Relaxed structures: I41/amd TiO2(101) on Cmcm CsCuO(110)

3 cells of TiO2(101) on 2 of CsCuO(110), with [13-1] along [1-12]; the film is strained by +4.4% and −4.0% in the plane and +0.3% along its normal. The learned potential PET-MAD placed the film on the substrate, for up to three pairs of terminations. DFT then relaxed up to 6 Å on each side of the interface, with the rest of the substrate held and the rest of the film rigid, and the same atoms of each slab alone.

The interface (20 Cs, 20 Cu, 92 O and 36 Ti atoms), relaxed in r2SCAN+rVV10:
168
Lattice="4.9161 5.9262 0 -4.9161 5.9262 0 0 0 60.48" pbc="T T F"
Cs 1.231 3.441 7.001
Cs 1.231 9.367 7.001
O -1.24 5.013 8.001
O 3.676 5.013 8.001
Cu -0.011 0.279 8.601
Cu -2.464 6.211 8.6
Cu -0.01 6.205 8.601
Cu 2.452 6.211 8.6
O 1.218 1.478 9.214
O 1.218 7.404 9.214
Cs -1.233 3.069 10.281
Cs -1.233 8.995 10.281
Cs -3.687 6.312 12.137
Cs 1.229 6.312 12.137
O -1.229 2.047 13.113
O -1.229 7.973 13.113
Cu -2.458 3.206 13.794
Cu 0 3.206 13.794
Cu 2.458 3.206 13.794
Cu 0 9.132 13.794
O 1.229 4.365 14.476
O 1.229 10.291 14.476
Cs -1.229 6.025 15.452
Cs 3.687 6.025 15.452
Cs 1.229 3.268 17.315
Cs 1.229 9.195 17.315
O -1.229 4.929 18.291
O 3.687 4.929 18.291
Cu 0 0.162 18.973
Cu -2.458 6.088 18.973
Cu 0 6.088 18.973
Cu 2.458 6.088 18.973
O -3.687 7.247 19.654
O 1.229 7.247 19.654
Cs -1.229 2.981 20.63
Cs -1.229 8.908 20.63
Cs -3.687 6.151 22.493
Cs 1.229 6.151 22.493
O -1.229 1.885 23.469
O -1.229 7.811 23.469
Cu -2.458 3.044 24.151
Cu 0 3.044 24.151
Cu 2.458 3.044 24.151
Cu 0 8.97 24.151
O 1.229 4.203 24.832
O 1.229 10.129 24.832
Cs -1.229 5.864 25.808
Cs 3.687 5.864 25.808
Cs 1.159 9.158 27.731
Cs 1.251 3.232 27.751
O -1.253 4.916 28.639
O 3.677 4.825 28.761
Cu -2.485 6.076 29.284
Cu -0.015 6.066 29.284
Cu -0.018 0.095 29.36
Cu 2.443 6.01 29.35
O -3.715 7.219 29.914
O 1.222 7.205 29.915
Cs -1.35 2.961 30.974
Cs -1.178 8.665 31.35
O -0.383 2.61 33.603
O -0.4 6.569 33.552
O -0.387 10.526 33.567
O 1.631 8.547 34.227
O 1.615 4.589 34.269
O -3.305 6.57 34.299
Ti -3.724 4.607 34.45
Ti 1.186 6.554 34.418
Ti 1.195 2.607 34.484
O -1.808 8.558 34.928
O -1.816 4.605 34.961
O 3.092 6.576 34.971
Ti -1.577 2.557 35.096
Ti 3.351 4.556 35.081
Ti -1.557 6.506 35.079
O 0.305 2.607 35.994
O 0.312 6.562 35.951
O 0.307 10.504 35.969
O -1.97 2.627 37.026
O 2.952 4.592 37.021
O -1.96 6.583 37.021
O 0.109 0.642 37.95
Ti -0.191 2.644 37.879
O 0.109 4.596 37.947
Ti -0.194 6.595 37.864
O 0.11 8.545 37.947
Ti -0.194 10.543 37.871
O 1.598 2.625 38.583
O -3.316 4.601 38.577
O 1.601 6.575 38.574
Ti 1.853 4.601 38.702
Ti -3.063 6.576 38.702
Ti 1.853 8.552 38.702
O -1.203 2.611 39.424
O 3.713 4.587 39.424
O -1.203 6.562 39.424
O 1.539 4.617 40.599
O -3.377 6.593 40.599
O 1.539 8.568 40.599
Ti -1.518 2.627 41.313
Ti 3.398 4.603 41.313
Ti -1.518 6.578 41.313
O -1.236 4.602 41.453
O 3.68 6.577 41.453
O -1.236 8.553 41.453
O 0.228 2.626 42.101
O 0.227 6.577 42.101
O 0.228 10.528 42.101
Ti 0.51 0.65 42.231
Ti 0.51 4.601 42.231
Ti 0.51 8.552 42.231
O 2.37 4.587 42.952
O -2.546 6.562 42.952
O 2.37 8.537 42.952
O 0.196 0.667 44.127
O 0.196 4.617 44.127
O 0.196 8.568 44.127
Ti 2.055 4.603 44.842
Ti -2.861 6.578 44.842
Ti 2.055 8.553 44.842
O -2.579 4.602 44.981
O 2.337 6.577 44.981
O -2.579 8.553 44.981
O -1.116 2.626 45.629
O 3.8 4.602 45.629
O -1.116 6.577 45.629
Ti -0.833 4.601 45.759
Ti 4.083 6.576 45.759
Ti -0.833 8.552 45.759
O 1.027 4.587 46.481
O -3.889 6.562 46.481
O 1.027 8.537 46.481
O -1.147 4.617 47.656
O 3.769 6.593 47.656
O -1.147 8.568 47.656
Ti 0.712 4.603 48.37
Ti -4.204 6.578 48.37
Ti 0.712 8.553 48.37
O 0.994 2.626 48.51
O 0.994 6.577 48.51
O 0.994 10.528 48.51
O 2.465 4.606 49.119
O -2.451 6.581 49.119
O 2.465 8.556 49.119
Ti -2.14 4.592 49.231
Ti 2.776 6.567 49.231
Ti -2.14 8.542 49.231
O -0.362 0.65 50.02
O -0.362 4.601 50.02
O -0.362 8.552 50.02
O -2.617 4.606 51.109
O 2.299 6.581 51.109
O -2.617 8.556 51.109
Ti -0.75 4.606 52.033
Ti 4.166 6.581 52.033
Ti -0.75 8.557 52.033
O -0.477 2.629 52.085
O -0.476 6.58 52.085
O -0.477 10.531 52.085
Ti 1.409 2.625 52.636
Ti -3.507 4.601 52.636
Ti 1.409 6.576 52.636
O 1.006 4.606 52.797
O -3.91 6.582 52.797
O 1.006 8.557 52.797
O -1.896 4.606 53.482
O 3.02 6.582 53.482
O -1.896 8.557 53.482

The strained slab of I41/amd TiO2(101) alone (72 O and 36 Ti atoms), relaxed in r2SCAN+rVV10:
108
Lattice="4.9161 5.9262 0 -4.9161 5.9262 0 0 0 33.6" pbc="T T F"
O -0.443 2.602 6.853
O -0.443 6.554 6.854
O -0.443 10.504 6.853
O 1.572 4.579 7.546
O -3.345 6.554 7.546
O 1.572 8.529 7.547
Ti 1.155 2.594 7.695
Ti -3.76 4.569 7.695
Ti 1.155 6.544 7.695
Ti -1.597 2.535 8.311
Ti 3.32 4.51 8.311
O -1.864 4.594 8.257
Ti -1.597 6.486 8.311
O 3.052 6.569 8.257
O -1.864 8.545 8.257
O 0.276 2.585 9.231
O 0.276 6.535 9.231
O 0.276 10.486 9.231
O -1.988 2.63 10.316
O 2.928 4.605 10.316
O -1.988 6.581 10.316
Ti -0.213 2.689 11.106
Ti -0.213 6.639 11.106
Ti -0.213 10.59 11.106
O 0.098 0.638 11.209
O 0.098 4.589 11.209
O 0.098 8.539 11.209
O 1.577 2.628 11.857
O -3.34 4.603 11.857
O 1.576 6.579 11.858
Ti 1.848 4.591 11.961
Ti -3.068 6.567 11.961
Ti 1.848 8.542 11.961
O -1.208 2.602 12.683
O 3.708 4.577 12.683
O -1.208 6.553 12.683
O 1.534 4.608 13.858
O -3.382 6.583 13.858
O 1.534 8.559 13.858
Ti -1.523 2.618 14.572
Ti 3.393 4.593 14.572
Ti -1.523 6.568 14.572
O -1.241 4.592 14.712
O 3.675 6.568 14.712
O -1.241 8.543 14.712
O 0.222 2.617 15.36
O 0.222 6.568 15.36
O 0.222 10.518 15.36
Ti 0.505 0.641 15.49
Ti 0.505 4.591 15.49
Ti 0.505 8.542 15.49
O 2.365 4.577 16.211
O -2.551 6.553 16.211
O 2.365 8.528 16.211
O 0.191 0.657 17.386
O 0.191 4.608 17.386
O 0.191 8.559 17.386
Ti 2.05 4.593 18.101
Ti -2.866 6.568 18.101
Ti 2.05 8.544 18.101
O -2.585 4.592 18.24
O 2.332 6.568 18.24
O -2.585 8.543 18.24
O -1.121 2.617 18.888
O 3.795 4.592 18.888
O -1.121 6.568 18.888
Ti -0.838 4.591 19.018
Ti 4.078 6.567 19.018
Ti -0.838 8.542 19.018
O 1.022 4.577 19.74
O -3.894 6.553 19.74
O 1.022 8.528 19.74
O -1.152 4.608 20.915
O 3.764 6.583 20.915
O -1.152 8.559 20.915
Ti 0.707 4.593 21.629
Ti -4.209 6.568 21.629
Ti 0.707 8.544 21.629
O 0.988 2.617 21.769
O 0.988 6.568 21.769
O 0.988 10.518 21.769
O 2.46 4.596 22.378
O -2.456 6.572 22.378
O 2.46 8.547 22.378
Ti -2.146 4.582 22.49
Ti 2.77 6.558 22.49
Ti -2.146 8.533 22.49
O -0.367 0.641 23.279
O -0.367 4.591 23.279
O -0.367 8.542 23.279
O -2.622 4.596 24.368
O 2.294 6.571 24.368
O -2.622 8.547 24.368
O -0.482 2.62 25.344
Ti -0.755 4.596 25.292
O -0.482 6.571 25.344
Ti 4.161 6.572 25.292
Ti -0.755 8.547 25.292
O -0.482 10.521 25.344
Ti 1.404 2.616 25.895
Ti -3.512 4.591 25.895
Ti 1.404 6.566 25.895
O 1.001 4.597 26.056
O -3.916 6.572 26.056
O 1.001 8.548 26.056
O -1.901 4.597 26.741
O 3.015 6.572 26.741
O -1.901 8.548 26.741
